Relaxed structures from a DFT study of Be in place of Al at the 180° domain wall on (11-20) in wurtzite AlN

They can include metastable forms and reference structures, such as a clean host or a free molecule. Learned potentials proposed many of the starting structures, and made any amorphous part.

The defect with the wall at one place (Al119BeN120, charge -1), relaxed in r2SCAN+rVV10:
240
Lattice="9.9454 0 0 0 10.7515 0 -0.0003 2.6871 23.3518" pbc="T T T"
N 2.798 2.967 0.816
Al 4.713 2.979 0.817
N 7.771 2.966 0.814
Al 9.686 2.979 0.815
N 0.311 4.744 0.816
Al 2.226 4.731 0.818
N 5.284 4.744 0.816
Al 7.2 4.731 0.817
N 2.797 8.343 0.816
N 7.77 8.342 0.815
Al 4.713 8.355 0.818
Al 9.686 8.355 0.817
N 0.311 10.12 0.814
Al 2.226 10.107 0.817
N 5.284 10.12 0.815
Al 7.2 10.107 0.817
N 2.808 0.275 2.348
Al 4.699 0.273 2.342
N 7.781 0.274 2.348
Al 9.672 0.273 2.342
N 0.321 2.06 2.348
Al 2.213 2.062 2.342
N 5.294 2.06 2.348
Al 7.186 2.062 2.342
Al 4.699 5.649 2.343
Al 9.672 5.649 2.343
N 2.808 5.65 2.349
N 7.781 5.65 2.349
N 0.321 7.436 2.348
Al 2.213 7.437 2.343
N 5.294 7.436 2.348
Al 7.186 7.437 2.343
N 2.803 2.957 3.899
Al 4.702 2.96 3.9
N 7.776 2.957 3.899
Al 9.674 2.96 3.9
N 0.317 4.753 3.9
Al 2.215 4.75 3.901
N 5.29 4.753 3.9
Al 7.188 4.75 3.901
N 2.803 8.333 3.899
Al 4.702 8.335 3.9
N 7.776 8.333 3.899
Al 9.674 8.336 3.901
N 0.317 10.129 3.899
Al 2.215 10.126 3.9
N 5.29 10.129 3.899
Al 7.188 10.126 3.9
N 0.322 7.436 5.45
N 5.294 7.435 5.45
N 2.808 11.026 5.45
N 7.781 11.026 5.45
N 0.321 2.06 5.451
Al 2.213 2.062 5.458
N 5.294 2.06 5.45
Al 7.186 2.062 5.458
Al 4.699 5.648 5.459
N 7.781 5.65 5.451
Al 9.672 5.649 5.46
N 2.808 5.65 5.451
Al 2.213 7.437 5.458
Al 7.186 7.437 5.458
Al 4.7 11.024 5.458
Al 9.672 11.025 5.458
N 2.797 2.967 6.982
Al 4.713 2.979 6.983
N 7.771 2.966 6.984
Al 9.686 2.979 6.985
N 0.31 4.744 6.987
Al 2.225 4.732 6.984
N 5.285 4.743 6.983
Al 7.201 4.731 6.985
N 2.798 8.342 6.982
N 7.771 8.342 6.983
Al 4.713 8.354 6.983
Al 9.686 8.354 6.984
N 0.311 10.12 6.983
Al 2.226 10.107 6.982
N 5.285 10.119 6.982
Al 7.2 10.107 6.983
Al 2.898 2.044 8.627
Al 7.873 2.044 8.629
N 4.815 2.055 8.614
N 9.789 2.057 8.617
Al 0.413 5.665 8.637
N 2.329 5.654 8.615
Al 5.386 5.665 8.629
N 7.302 5.653 8.618
Al 2.899 7.418 8.626
N 4.815 7.43 8.613
Al 7.873 7.417 8.628
N 9.788 7.431 8.614
Al 0.413 11.043 8.628
N 2.329 11.031 8.613
Al 5.386 11.042 8.626
N 7.302 11.03 8.615
N 2.315 2.962 10.147
N 7.288 2.961 10.148
N 4.801 4.746 10.147
N 2.316 8.339 10.144
N 7.287 8.338 10.147
Al 2.91 10.123 10.149
N 4.802 10.122 10.146
N 9.775 10.124 10.148
Al 0.423 2.964 10.159
Al 5.398 2.961 10.15
Al 2.908 4.75 10.155
Al 7.887 4.75 10.159
N 9.776 4.749 10.158
Al 0.424 8.334 10.155
Al 5.397 8.335 10.15
Al 7.885 10.123 10.15
Al 2.903 2.064 11.709
N 4.804 2.062 11.696
Al 7.883 2.066 11.712
N 9.778 2.065 11.706
Al 0.415 5.643 11.749
N 2.315 5.648 11.692
Al 5.39 5.642 11.714
N 7.289 5.643 11.704
Al 2.903 7.434 11.707
N 4.803 7.437 11.695
Al 7.88 7.433 11.709
N 9.773 7.439 11.692
Al 0.419 11.022 11.713
N 2.318 11.021 11.695
Al 5.394 11.022 11.706
N 7.292 11.021 11.699
N 2.313 2.953 13.249
N 4.779 4.748 13.248
N 2.313 8.334 13.243
N 4.802 10.123 13.248
Al 0.412 2.995 13.272
Al 5.388 2.969 13.252
N 7.287 2.965 13.251
Al 2.862 4.763 13.275
Al 7.918 4.763 13.276
N 9.795 4.773 13.296
Al 0.412 8.295 13.275
Al 5.388 8.325 13.259
N 7.287 8.327 13.254
Al 2.901 10.118 13.251
Al 7.881 10.115 13.254
N 9.776 10.111 13.25
Al 2.9 2.063 14.799
N 4.801 2.06 14.799
Al 7.878 2.063 14.799
N 9.771 2.051 14.799
Be 0.443 5.645 14.799
N 2.265 5.645 14.799
Al 5.371 5.645 14.799
N 7.257 5.645 14.799
Al 2.862 7.406 14.799
N 4.778 7.436 14.799
Al 7.918 7.406 14.799
N 9.795 7.38 14.799
Al 0.416 11.016 14.799
N 2.316 11.019 14.799
Al 5.39 11.022 14.799
N 7.287 11.02 14.799
Al 0.412 2.995 16.326
N 2.313 2.953 16.349
Al 5.388 2.969 16.345
N 7.287 2.965 16.347
Al 2.862 4.762 16.322
Al 7.918 4.762 16.322
N 9.795 4.774 16.303
Al 0.412 8.295 16.322
Al 5.388 8.326 16.338
N 7.287 8.327 16.344
Al 2.901 10.117 16.346
Al 7.88 10.115 16.343
N 9.776 10.111 16.348
N 4.778 4.748 16.351
N 2.313 8.334 16.355
N 4.801 10.123 16.35
Al 2.902 2.065 17.891
N 4.803 2.061 17.901
Al 7.881 2.067 17.888
N 9.777 2.064 17.891
Al 0.413 5.642 17.851
N 2.314 5.648 17.905
Al 5.388 5.641 17.886
N 7.287 5.643 17.893
Al 2.901 7.434 17.893
N 4.802 7.436 17.902
Al 7.878 7.434 17.891
N 9.772 7.438 17.905
Al 0.417 11.021 17.887
N 2.317 11.021 17.901
Al 5.392 11.022 17.894
N 7.291 11.022 17.898
Al 0.419 2.962 19.434
Al 5.394 2.959 19.443
Al 2.904 4.751 19.438
Al 7.883 4.751 19.434
N 9.779 4.753 19.442
Al 0.42 8.332 19.439
Al 5.393 8.332 19.442
Al 2.906 10.125 19.444
Al 7.881 10.125 19.442
N 2.318 2.957 19.454
N 7.291 2.957 19.452
N 4.804 4.75 19.453
N 2.319 8.334 19.456
N 7.29 8.334 19.453
N 4.805 10.126 19.454
N 9.778 10.128 19.452
Al 0.424 5.648 20.991
N 2.316 5.649 21.003
Al 5.398 5.647 20.999
N 7.29 5.649 21
Al 2.911 7.435 21.002
N 4.803 7.434 21.004
Al 7.885 7.435 21
N 9.775 7.436 21.003
Al 0.425 11.025 20.999
N 2.317 11.026 21.004
Al 5.398 11.024 21.002
N 7.289 11.026 21.003
Al 2.911 12.813 21
N 4.803 12.81 21.004
Al 7.885 12.813 20.999
N 9.776 12.812 21
Al 0.413 2.979 22.523
N 2.329 2.966 22.536
Al 5.386 2.979 22.525
N 7.302 2.966 22.535
Al 2.899 4.731 22.524
N 4.815 4.743 22.536
Al 7.873 4.731 22.522
N 9.788 4.744 22.532
N 2.329 8.341 22.537
N 7.302 8.341 22.536
Al 0.413 8.354 22.524
Al 5.386 8.353 22.526
Al 2.899 10.106 22.526
N 4.815 10.118 22.536
Al 7.873 10.106 22.525
N 9.788 10.119 22.535

The defect with the wall at one place (Al119BeN120, charge -1), relaxed in r2SCAN+rVV10:
240
Lattice="9.9454 0 0 0 10.7515 0 -0.0003 2.6871 23.3518" pbc="T T T"
N 2.798 2.967 0.82
Al 4.714 2.979 0.832
N 7.771 2.967 0.819
Al 9.687 2.98 0.834
N 0.311 4.745 0.823
Al 2.227 4.732 0.834
N 5.285 4.743 0.82
Al 7.202 4.733 0.833
N 2.798 8.341 0.824
N 7.771 8.342 0.82
Al 4.714 8.354 0.835
Al 9.687 8.354 0.843
N 0.311 10.12 0.82
Al 2.226 10.106 0.834
N 5.285 10.119 0.819
Al 7.201 10.106 0.832
N 2.813 0.275 2.353
Al 4.703 0.271 2.356
N 7.784 0.276 2.35
Al 9.676 0.271 2.36
N 0.324 2.061 2.353
Al 2.215 2.06 2.356
N 5.298 2.059 2.352
Al 7.19 2.06 2.355
N 2.812 5.65 2.354
Al 4.702 5.65 2.356
N 7.785 5.65 2.353
Al 9.677 5.652 2.365
N 0.324 7.438 2.364
Al 2.213 7.438 2.365
N 5.299 7.434 2.353
Al 7.192 7.438 2.361
N 2.808 2.958 3.904
Al 4.706 2.959 3.912
N 7.782 2.958 3.901
Al 9.681 2.959 3.919
N 0.321 4.753 3.912
Al 2.217 4.754 3.918
N 5.296 4.75 3.902
Al 7.197 4.753 3.915
N 2.811 8.331 3.91
Al 4.71 8.33 3.92
N 7.785 8.336 3.898
N 0.327 10.127 3.898
Al 2.22 10.121 3.914
N 5.297 10.126 3.901
Al 7.197 10.122 3.912
Al 9.686 8.332 3.955
N 7.786 11.023 5.449
N 0.324 2.048 5.456
Al 2.219 2.052 5.46
N 5.298 2.06 5.453
Al 7.199 2.055 5.457
N 7.787 5.642 5.455
N 2.813 5.654 5.456
Al 4.712 5.657 5.458
Al 9.688 5.683 5.477
N 5.321 7.436 5.453
N 0.305 7.462 5.5
Al 2.182 7.451 5.481
Al 7.238 7.452 5.481
N 2.813 11.016 5.46
Al 4.712 11.014 5.465
Al 9.688 10.984 5.481
N 2.813 2.957 7.005
Al 4.71 2.959 7.005
N 7.784 2.956 7.005
Al 9.684 2.953 7.005
N 0.329 4.74 7.005
N 5.299 4.749 7.005
Al 2.222 4.752 7.005
Al 7.2 4.751 7.005
N 2.842 8.334 7.005
Al 4.729 8.333 7.005
N 7.835 8.333 7.005
Be 9.656 8.333 7.005
N 0.305 10.068 7.005
Al 2.182 10.095 7.005
N 5.322 10.124 7.005
Al 7.238 10.095 7.005
Al 2.219 2.052 8.549
Al 9.688 5.684 8.531
N 0.305 7.462 8.509
Al 2.182 7.451 8.527
Al 7.238 7.451 8.528
N 2.813 11.016 8.55
Al 4.712 11.014 8.544
Al 9.688 10.984 8.528
N 0.324 2.048 8.554
N 5.299 2.06 8.556
Al 7.199 2.054 8.552
N 7.787 5.642 8.555
N 2.813 5.654 8.553
Al 4.712 5.657 8.551
N 5.322 7.437 8.556
N 7.787 11.023 8.561
N 2.809 2.959 10.104
Al 4.708 2.959 10.1
N 7.783 2.958 10.107
Al 9.682 2.958 10.092
N 5.297 4.749 10.107
N 0.322 4.753 10.097
Al 2.219 4.755 10.094
Al 7.198 4.753 10.097
N 2.812 8.332 10.099
Al 4.712 8.329 10.092
N 7.786 8.337 10.111
Al 9.687 8.331 10.057
N 0.328 10.126 10.111
Al 2.222 10.122 10.097
N 5.298 10.125 10.108
Al 7.198 10.123 10.099
Al 2.219 2.062 11.648
Al 7.194 2.062 11.65
Al 4.706 5.648 11.649
Al 9.681 5.651 11.64
N 0.321 7.442 11.648
Al 2.217 7.44 11.64
Al 7.196 7.44 11.644
Al 4.707 11.021 11.648
Al 9.68 11.021 11.644
N 0.321 2.065 11.658
N 5.295 2.063 11.66
N 2.808 5.645 11.658
N 7.782 5.646 11.659
N 5.296 7.438 11.659
N 2.81 11.022 11.659
N 7.78 11.023 11.662
N 2.81 2.962 13.209
Al 4.702 2.961 13.208
N 7.783 2.963 13.21
Al 9.675 2.962 13.205
N 0.324 4.749 13.206
Al 2.215 4.75 13.205
N 5.297 4.747 13.21
Al 7.189 4.75 13.206
N 2.81 8.337 13.206
Al 4.702 8.336 13.205
N 7.784 8.338 13.209
Al 9.676 8.336 13.197
N 0.324 10.124 13.209
Al 2.215 10.124 13.206
N 5.297 10.123 13.21
Al 7.189 10.124 13.207
Al 2.227 2.043 14.731
Al 7.201 2.043 14.732
N 0.312 2.056 14.741
N 5.285 2.055 14.742
N 2.798 5.654 14.741
Al 4.714 5.667 14.731
N 7.771 5.654 14.742
Al 9.687 5.668 14.728
N 0.312 7.433 14.738
Al 2.227 7.419 14.728
N 5.285 7.432 14.741
Al 7.201 7.42 14.73
N 2.798 11.03 14.742
Al 4.714 11.042 14.731
N 7.771 11.03 14.743
Al 9.687 11.042 14.73
Al 0.414 2.979 16.375
N 2.33 2.966 16.373
Al 5.387 2.979 16.375
N 7.303 2.966 16.374
Al 2.9 4.731 16.374
N 4.816 4.743 16.373
Al 7.874 4.731 16.375
N 9.789 4.744 16.372
N 2.33 8.341 16.372
N 7.303 8.342 16.373
Al 0.414 8.354 16.373
Al 5.387 8.354 16.375
Al 2.9 10.106 16.375
N 4.816 10.119 16.374
Al 7.874 10.107 16.376
N 9.789 10.119 16.373
Al 2.914 2.061 17.9
N 4.806 2.059 17.906
Al 7.887 2.061 17.901
N 9.779 2.06 17.906
Al 0.428 5.649 17.9
N 2.319 5.65 17.906
Al 5.401 5.649 17.9
N 7.292 5.65 17.906
Al 2.914 7.437 17.9
N 4.806 7.435 17.906
Al 7.887 7.437 17.9
N 9.779 7.436 17.905
Al 0.428 11.024 17.901
N 2.32 11.025 17.906
Al 5.401 11.024 17.901
N 7.292 11.026 17.907
Al 0.426 2.959 19.458
N 2.324 2.957 19.457
Al 5.398 2.959 19.458
N 7.297 2.957 19.457
Al 2.912 4.75 19.458
N 4.81 4.752 19.457
Al 7.885 4.75 19.458
N 9.783 4.753 19.456
Al 0.426 8.335 19.458
N 2.324 8.333 19.457
Al 5.398 8.335 19.458
N 7.297 8.333 19.457
Al 2.912 10.126 19.459
N 4.81 10.128 19.457
Al 7.885 10.126 19.459
N 9.783 10.128 19.458
Al 0.428 5.649 21.016
N 2.319 5.65 21.008
Al 5.4 5.648 21.015
N 7.292 5.65 21.008
Al 2.914 7.437 21.016
N 4.806 7.435 21.008
Al 7.887 7.437 21.015
N 9.778 7.436 21.008
Al 0.427 11.024 21.018
N 2.319 11.025 21.009
Al 5.4 11.024 21.016
N 7.292 11.025 21.009
Al 2.914 12.812 21.016
N 4.806 12.811 21.008
Al 7.887 12.812 21.015
N 9.778 12.811 21.008
Al 0.413 2.978 22.542
N 2.329 2.966 22.541
Al 5.387 2.978 22.54
N 7.302 2.966 22.54
Al 2.9 4.73 22.541
N 4.815 4.743 22.54
Al 7.874 4.731 22.54
N 9.789 4.744 22.541
N 2.329 8.341 22.541
N 7.302 8.342 22.54
Al 0.413 8.355 22.543
Al 5.387 8.355 22.541
Al 2.899 10.106 22.543
N 4.815 10.119 22.541
Al 7.875 10.107 22.542
N 9.79 10.12 22.544

The defect with the wall at one place (Al119BeN120, charge -1), relaxed in r2SCAN+rVV10:
240
Lattice="9.9454 0 0 0 10.7515 0 -0.0003 2.6871 23.3518" pbc="T T T"
N 2.795 2.966 0.816
Al 4.711 2.978 0.823
N 7.768 2.965 0.816
Al 9.684 2.979 0.823
N 0.309 4.744 0.816
Al 2.224 4.731 0.822
N 5.282 4.743 0.816
Al 7.198 4.731 0.822
N 2.795 8.341 0.816
N 7.768 8.341 0.816
Al 4.711 8.354 0.823
Al 9.684 8.354 0.823
N 0.309 10.12 0.817
Al 2.224 10.106 0.823
N 5.282 10.119 0.817
Al 7.198 10.106 0.823
N 2.806 0.274 2.35
Al 4.698 0.272 2.349
N 0.32 2.059 2.349
Al 2.211 2.061 2.348
N 5.292 2.059 2.349
Al 7.184 2.06 2.348
N 2.806 5.65 2.349
Al 4.698 5.648 2.348
N 7.779 5.65 2.349
Al 9.67 5.649 2.348
Al 2.211 7.437 2.348
N 5.292 7.435 2.349
Al 7.184 7.437 2.348
N 7.779 0.274 2.35
Al 9.67 0.272 2.35
N 0.319 7.436 2.35
N 2.802 2.957 3.899
Al 4.7 2.959 3.905
N 7.774 2.957 3.9
Al 9.673 2.959 3.906
Al 2.213 4.75 3.905
Al 7.186 4.749 3.905
N 0.315 4.753 3.9
N 5.288 4.752 3.9
N 2.802 8.333 3.9
Al 4.7 8.335 3.906
N 7.774 8.332 3.901
Al 9.673 8.336 3.908
N 0.315 10.129 3.903
Al 2.213 10.126 3.907
N 5.288 10.128 3.901
Al 7.187 10.126 3.908
N 0.321 2.06 5.45
Al 2.211 2.06 5.462
N 5.293 2.058 5.45
Al 7.185 2.059 5.463
Al 4.698 5.648 5.462
N 7.779 5.65 5.451
Al 9.671 5.649 5.463
N 2.806 5.65 5.451
N 0.32 7.436 5.454
Al 2.211 7.438 5.463
N 5.293 7.435 5.451
Al 7.185 7.437 5.464
N 2.806 11.025 5.452
Al 4.698 11.023 5.465
N 7.78 11.025 5.454
Al 9.672 11.023 5.471
N 2.799 2.967 6.981
Al 4.713 2.977 6.986
N 7.769 2.965 6.984
Al 9.686 2.976 6.99
N 0.309 4.743 6.984
Al 2.223 4.73 6.986
N 5.285 4.742 6.983
Al 7.2 4.729 6.986
N 2.795 8.344 6.983
N 7.77 8.34 6.986
Al 4.71 8.355 6.986
Al 9.687 8.356 6.995
N 0.307 10.121 6.995
Al 2.218 10.11 6.992
N 5.285 10.117 6.984
Al 7.202 10.106 6.994
Al 2.896 2.039 8.627
Al 7.874 2.035 8.629
N 4.814 2.053 8.613
N 9.786 2.051 8.61
Al 0.411 5.665 8.634
N 2.328 5.654 8.614
Al 5.386 5.666 8.627
N 7.301 5.653 8.617
Al 2.894 7.421 8.629
N 4.812 7.429 8.614
Al 7.875 7.42 8.633
N 9.789 7.432 8.624
N 2.329 11.031 8.612
Al 5.381 11.036 8.634
N 7.297 11.025 8.623
Al 0.412 11.036 8.671
N 2.313 2.962 10.141
Al 2.908 4.739 10.144
N 4.801 4.743 10.145
Al 7.887 4.736 10.146
N 9.776 4.731 10.147
N 2.312 8.332 10.147
Al 5.394 8.346 10.145
N 7.286 8.343 10.148
N 4.778 10.119 10.146
Al 0.419 2.921 10.168
Al 5.395 2.952 10.152
N 7.287 2.954 10.151
Al 0.418 8.371 10.165
Al 2.87 10.135 10.171
Al 7.924 10.135 10.168
N 9.793 10.143 10.193
Al 2.865 2.03 11.697
Al 7.921 2.029 11.697
N 9.797 2.004 11.694
N 4.781 2.06 11.694
Al 0.418 5.64 11.697
N 2.318 5.642 11.694
Al 5.393 5.646 11.696
N 7.289 5.642 11.694
Al 2.902 7.437 11.696
N 4.803 7.436 11.694
Al 7.88 7.438 11.697
N 9.774 7.427 11.694
Be 0.446 11.021 11.699
N 2.268 11.02 11.695
Al 5.375 11.021 11.697
N 7.26 11.019 11.694
Al 0.414 2.918 13.218
Al 5.389 2.949 13.234
N 7.288 2.95 13.24
Al 2.902 4.741 13.241
N 4.803 4.746 13.246
Al 7.882 4.738 13.239
N 9.778 4.734 13.244
N 2.315 8.328 13.245
Al 5.389 8.344 13.241
N 7.288 8.34 13.243
Al 0.414 8.37 13.221
Al 2.863 10.138 13.218
N 4.78 10.123 13.246
Al 7.92 10.137 13.217
N 9.796 10.149 13.199
N 2.315 2.958 13.251
Al 0.414 11.018 14.747
Al 2.903 2.058 14.789
N 4.803 2.06 14.798
Al 7.879 2.057 14.787
N 9.773 2.062 14.801
Al 0.419 5.645 14.782
N 2.318 5.645 14.797
Al 5.394 5.645 14.789
N 7.292 5.645 14.794
Al 2.903 7.44 14.786
N 4.804 7.436 14.797
Al 7.883 7.441 14.783
N 9.778 7.439 14.787
N 2.315 11.023 14.801
Al 5.39 11.016 14.782
N 7.289 11.018 14.789
Al 0.42 2.955 16.336
Al 5.393 2.956 16.34
N 7.29 2.958 16.348
Al 2.906 4.749 16.341
N 4.805 4.749 16.349
Al 7.881 4.749 16.339
N 9.779 4.751 16.347
Al 0.419 8.337 16.331
N 2.318 8.333 16.349
Al 5.394 8.334 16.34
N 7.291 8.333 16.347
Al 2.904 10.127 16.336
N 4.804 10.124 16.348
Al 7.883 10.127 16.331
N 9.779 10.128 16.338
N 2.319 2.958 16.351
Al 2.907 2.061 17.894
N 4.806 2.061 17.901
Al 7.881 2.062 17.893
N 9.779 2.063 17.901
Al 0.421 5.646 17.892
N 2.32 5.646 17.901
Al 5.394 5.645 17.895
N 7.293 5.646 17.9
Al 2.907 7.439 17.893
N 4.806 7.437 17.901
Al 7.881 7.439 17.892
N 9.779 7.439 17.897
Al 0.42 11.02 17.884
N 2.32 11.021 17.901
Al 5.394 11.02 17.892
N 7.293 11.021 17.897
Al 0.422 2.958 19.445
Al 5.395 2.957 19.446
Al 2.909 4.749 19.447
Al 7.882 4.749 19.446
Al 0.422 8.335 19.443
Al 5.395 8.334 19.446
Al 2.908 10.126 19.445
Al 7.882 10.126 19.443
N 9.78 10.127 19.45
N 2.321 2.957 19.455
N 7.294 2.957 19.453
N 4.807 4.75 19.454
N 9.78 4.751 19.453
N 2.321 8.333 19.454
N 7.294 8.332 19.453
N 4.807 10.126 19.453
Al 0.426 5.648 21.005
N 2.317 5.649 21.004
Al 5.398 5.648 21.006
N 7.29 5.649 21.003
Al 2.912 7.436 21.005
N 4.803 7.434 21.004
Al 7.885 7.436 21.005
N 9.776 7.435 21.002
Al 0.425 11.023 21.003
N 2.317 11.024 21.004
Al 5.398 11.023 21.005
N 7.29 11.024 21.002
Al 2.912 12.811 21.006
N 4.803 12.81 21.004
Al 7.885 12.811 21.005
N 9.776 12.811 21.004
Al 0.412 2.978 22.53
N 2.327 2.965 22.537
Al 5.385 2.978 22.531
N 7.301 2.965 22.537
Al 2.898 4.73 22.53
N 4.814 4.742 22.537
Al 7.871 4.73 22.53
N 9.787 4.743 22.536
N 2.328 8.341 22.537
N 7.301 8.341 22.536
Al 0.412 8.354 22.529
Al 5.385 8.354 22.53
Al 2.898 10.106 22.53
N 4.814 10.118 22.537
Al 7.871 10.106 22.529
N 9.787 10.119 22.536

The defect with the wall at one place (Al119BeN120, charge -1), relaxed in r2SCAN+rVV10:
240
Lattice="9.9454 0 0 0 10.7515 0 -0.0003 2.6871 23.3518" pbc="T T T"
N 2.795 2.966 0.816
Al 4.71 2.978 0.823
N 7.767 2.965 0.816
Al 9.683 2.979 0.823
N 0.308 4.744 0.816
Al 2.224 4.731 0.822
N 5.281 4.743 0.816
Al 7.197 4.73 0.823
N 2.795 8.341 0.816
N 7.767 8.341 0.816
Al 4.71 8.354 0.823
Al 9.683 8.354 0.823
N 0.308 10.119 0.817
Al 2.224 10.106 0.823
N 5.281 10.119 0.817
Al 7.197 10.106 0.824
N 2.805 0.274 2.349
Al 4.697 0.272 2.348
Al 9.669 0.273 2.349
N 0.319 2.06 2.349
Al 2.21 2.06 2.347
N 5.291 2.059 2.349
Al 7.183 2.06 2.348
N 2.805 5.65 2.349
Al 4.696 5.648 2.347
N 7.778 5.649 2.35
Al 9.669 5.649 2.347
N 0.318 7.436 2.35
Al 2.21 7.436 2.347
N 5.291 7.435 2.349
Al 7.183 7.436 2.348
N 7.778 0.273 2.351
N 2.801 2.958 3.898
Al 4.699 2.958 3.907
N 7.773 2.957 3.9
Al 9.672 2.958 3.907
N 0.314 4.752 3.899
Al 2.213 4.75 3.906
N 5.287 4.751 3.899
Al 7.186 4.75 3.908
N 2.801 8.333 3.899
Al 4.699 8.334 3.908
N 7.774 8.333 3.9
Al 9.672 8.335 3.909
N 0.314 10.128 3.902
Al 2.212 10.127 3.907
N 5.288 10.127 3.901
Al 7.186 10.126 3.91
N 0.315 2.064 5.452
Al 2.213 2.062 5.457
N 5.288 2.063 5.453
Al 7.186 2.061 5.46
N 2.801 5.646 5.452
Al 4.7 5.646 5.457
N 7.773 5.645 5.454
Al 9.672 5.647 5.458
N 0.315 7.44 5.455
Al 2.213 7.439 5.458
N 5.287 7.439 5.454
Al 7.186 7.439 5.46
N 2.802 11.021 5.452
Al 4.701 11.021 5.461
N 7.773 11.02 5.457
Al 9.672 11.022 5.466
N 2.808 2.964 7
Al 4.699 2.958 7.017
N 7.777 2.961 7.005
Al 9.669 2.959 7.018
N 0.319 4.748 7.003
Al 2.209 4.748 7.014
N 5.293 4.747 7.003
Al 7.184 4.747 7.019
N 2.806 8.336 7.004
Al 4.697 8.337 7.018
N 7.779 8.336 7.004
Al 9.67 8.338 7.023
N 0.319 10.123 7.009
Al 2.207 10.124 7.015
N 5.293 10.122 7.007
Al 7.189 10.126 7.029
Al 2.219 2.045 8.534
N 5.283 2.048 8.535
Al 7.202 2.032 8.543
N 0.311 2.057 8.528
N 2.796 5.655 8.534
Al 4.711 5.667 8.537
N 7.77 5.653 8.54
Al 9.688 5.665 8.545
N 0.305 7.433 8.545
Al 2.217 7.42 8.542
N 5.286 7.429 8.536
Al 7.203 7.421 8.544
N 2.788 11.034 8.528
Al 4.698 11.037 8.545
N 7.781 11.026 8.545
Al 9.707 11.036 8.575
Al 0.407 2.936 10.197
N 2.328 2.965 10.161
Al 5.38 2.968 10.181
N 7.297 2.956 10.173
Al 2.894 4.722 10.173
N 4.812 4.738 10.164
Al 7.875 4.715 10.177
N 9.788 4.722 10.165
N 2.328 8.339 10.165
Al 0.413 8.393 10.194
Al 5.38 8.368 10.175
N 7.298 8.352 10.169
Al 2.844 10.126 10.193
N 4.781 10.116 10.169
Al 7.921 10.114 10.205
N 9.816 10.151 10.213
Al 2.869 2.029 11.693
Al 7.924 2.026 11.691
N 9.794 1.998 11.697
N 4.778 2.055 11.697
Al 0.423 5.642 11.689
N 2.316 5.647 11.695
Al 5.397 5.648 11.69
N 7.287 5.647 11.695
Al 2.908 7.437 11.691
N 4.801 7.432 11.695
Al 7.885 7.436 11.69
N 9.772 7.424 11.693
Be 0.451 11.022 11.69
N 2.26 11.026 11.699
Al 5.378 11.022 11.691
N 7.258 11.022 11.698
Al 0.415 2.918 13.22
Al 5.391 2.95 13.236
N 7.29 2.95 13.239
Al 2.904 4.741 13.243
N 4.804 4.747 13.244
Al 7.884 4.737 13.241
N 9.779 4.735 13.242
N 2.316 8.328 13.244
Al 5.391 8.344 13.242
N 7.289 8.338 13.243
Al 0.415 8.369 13.224
Al 2.864 10.138 13.219
N 4.781 10.124 13.246
Al 7.92 10.136 13.222
N 9.795 10.146 13.202
N 2.316 2.958 13.25
Al 0.414 11.017 14.747
Al 2.903 2.058 14.789
N 4.803 2.06 14.798
Al 7.88 2.057 14.787
N 9.773 2.061 14.801
Al 0.419 5.644 14.781
N 2.319 5.645 14.797
Al 5.394 5.645 14.789
N 7.292 5.645 14.794
Al 2.903 7.44 14.786
N 4.804 7.436 14.797
Al 7.883 7.441 14.783
N 9.779 7.438 14.787
N 2.315 11.023 14.801
Al 5.389 11.016 14.781
N 7.288 11.018 14.79
Al 0.42 2.955 16.336
Al 5.393 2.955 16.34
N 7.291 2.958 16.349
Al 2.907 4.749 16.341
N 4.806 4.749 16.349
Al 7.882 4.749 16.34
N 9.779 4.75 16.347
Al 0.419 8.336 16.332
N 2.319 8.333 16.349
Al 5.394 8.334 16.34
N 7.292 8.332 16.347
Al 2.904 10.127 16.336
N 4.804 10.124 16.349
Al 7.883 10.127 16.332
N 9.779 10.127 16.339
N 2.32 2.958 16.351
Al 2.907 2.061 17.895
N 4.806 2.061 17.902
Al 7.881 2.061 17.893
N 9.779 2.062 17.901
Al 0.421 5.646 17.892
N 2.32 5.646 17.901
Al 5.394 5.645 17.895
N 7.293 5.645 17.9
Al 2.907 7.439 17.893
N 4.806 7.437 17.901
Al 7.881 7.439 17.892
N 9.779 7.439 17.898
Al 0.421 11.02 17.884
N 2.32 11.021 17.901
Al 5.394 11.02 17.892
N 7.293 11.02 17.898
Al 0.422 2.958 19.445
Al 5.395 2.957 19.447
Al 2.909 4.749 19.447
Al 7.882 4.749 19.446
Al 0.422 8.335 19.443
Al 5.395 8.334 19.446
Al 2.908 10.125 19.445
Al 7.882 10.125 19.444
N 2.321 2.957 19.455
N 7.294 2.956 19.454
N 4.807 4.75 19.454
N 9.78 4.751 19.453
N 2.321 8.332 19.454
N 7.294 8.332 19.453
N 4.807 10.126 19.454
N 9.78 10.127 19.45
Al 0.425 5.648 21.005
N 2.317 5.649 21.004
Al 5.398 5.648 21.006
N 7.29 5.649 21.004
Al 2.912 7.436 21.005
N 4.803 7.434 21.004
Al 7.885 7.436 21.005
N 9.776 7.435 21.003
Al 0.425 11.023 21.003
N 2.317 11.024 21.004
Al 5.398 11.023 21.005
N 7.29 11.024 21.003
Al 2.912 12.811 21.006
N 4.803 12.81 21.005
Al 7.885 12.811 21.005
N 9.776 12.81 21.004
Al 0.411 2.978 22.53
N 2.327 2.965 22.537
Al 5.385 2.977 22.531
N 7.3 2.964 22.537
Al 2.898 4.729 22.53
N 4.814 4.742 22.537
Al 7.871 4.729 22.53
N 9.786 4.743 22.536
N 2.327 8.341 22.537
N 7.3 8.34 22.537
Al 0.411 8.354 22.529
Al 5.384 8.353 22.53
Al 2.898 10.105 22.53
N 4.814 10.118 22.537
Al 7.871 10.106 22.53
N 9.786 10.119 22.536
